Relaxed surfaces of MoB (I41/amd)

Miller indices refer to the conventional cell with roughly a = 3.1 Å, c = 17.0 Å. A slab's termination, or an adsorbate's site, needn't be the most stable one. Unless it was free, the lattice is the bulk crystal's, which may come from another functional.

A (001) slab with OH added as an adsorbate (16 B, 1 H, 16 Mo and 1 O atoms), relaxed in RPBE with the first 16 atoms held:
34
Lattice="6.2764 0 0 0 6.2764 0 0 0 22.0882" pbc="T T F"
B 1.569 2.354 6.301
B 4.707 2.354 6.301
B 1.569 5.492 6.301
B 4.707 5.492 6.301
Mo 0 0.785 6.699
Mo 3.138 0.785 6.699
Mo 0 3.923 6.699
Mo 3.138 3.923 6.699
Mo 1.569 2.354 8.582
Mo 4.707 2.354 8.582
Mo 1.569 5.492 8.582
Mo 4.707 5.492 8.582
B 0 0.785 9.256
B 3.138 0.785 9.256
B 0 3.923 9.256
B 3.138 3.923 9.256
B 1.566 0.787 10.319
B 4.71 0.787 10.318
B 1.566 3.92 10.319
B 4.71 3.92 10.318
Mo 3.142 2.354 11.001
Mo 3.143 5.492 10.996
Mo 6.273 5.492 10.996
Mo 6.273 2.354 11.06
Mo 1.586 0.765 12.832
Mo 4.692 0.765 12.838
Mo 1.586 3.942 12.832
Mo 4.692 3.942 12.838
B 3.134 2.354 13.286
B 0.005 5.492 13.274
B 3.136 5.492 13.257
B 0.001 2.354 13.638
O 6.142 2.354 15.05
H 0.714 2.354 15.531

A (001) slab (16 B and 16 Mo atoms), relaxed in RPBE with the first 16 atoms held:
32
Lattice="6.2764 0 0 0 6.2764 0 0 0 22.0882" pbc="T T F"
B 1.569 2.354 6.301
B 4.707 2.354 6.301
B 1.569 5.492 6.301
B 4.707 5.492 6.301
Mo 0 0.785 6.699
Mo 3.138 0.785 6.699
Mo 0 3.923 6.699
Mo 3.138 3.923 6.699
Mo 1.569 2.354 8.582
Mo 4.707 2.354 8.582
Mo 1.569 5.492 8.582
Mo 4.707 5.492 8.582
B 0 0.785 9.256
B 3.138 0.785 9.256
B 0 3.923 9.256
B 3.138 3.923 9.256
B 1.571 0.784 10.332
B 4.707 0.784 10.332
B 1.571 3.923 10.332
B 4.707 3.923 10.332
Mo 0 2.354 11.004
Mo 3.139 2.354 11.003
Mo 0.001 5.492 11.004
Mo 3.139 5.492 11.004
Mo 1.57 0.784 12.887
Mo 4.708 0.785 12.887
Mo 1.57 3.923 12.887
Mo 4.708 3.923 12.887
B 0.001 2.354 13.29
B 3.139 2.354 13.287
B 0.001 5.492 13.287
B 3.139 5.492 13.292
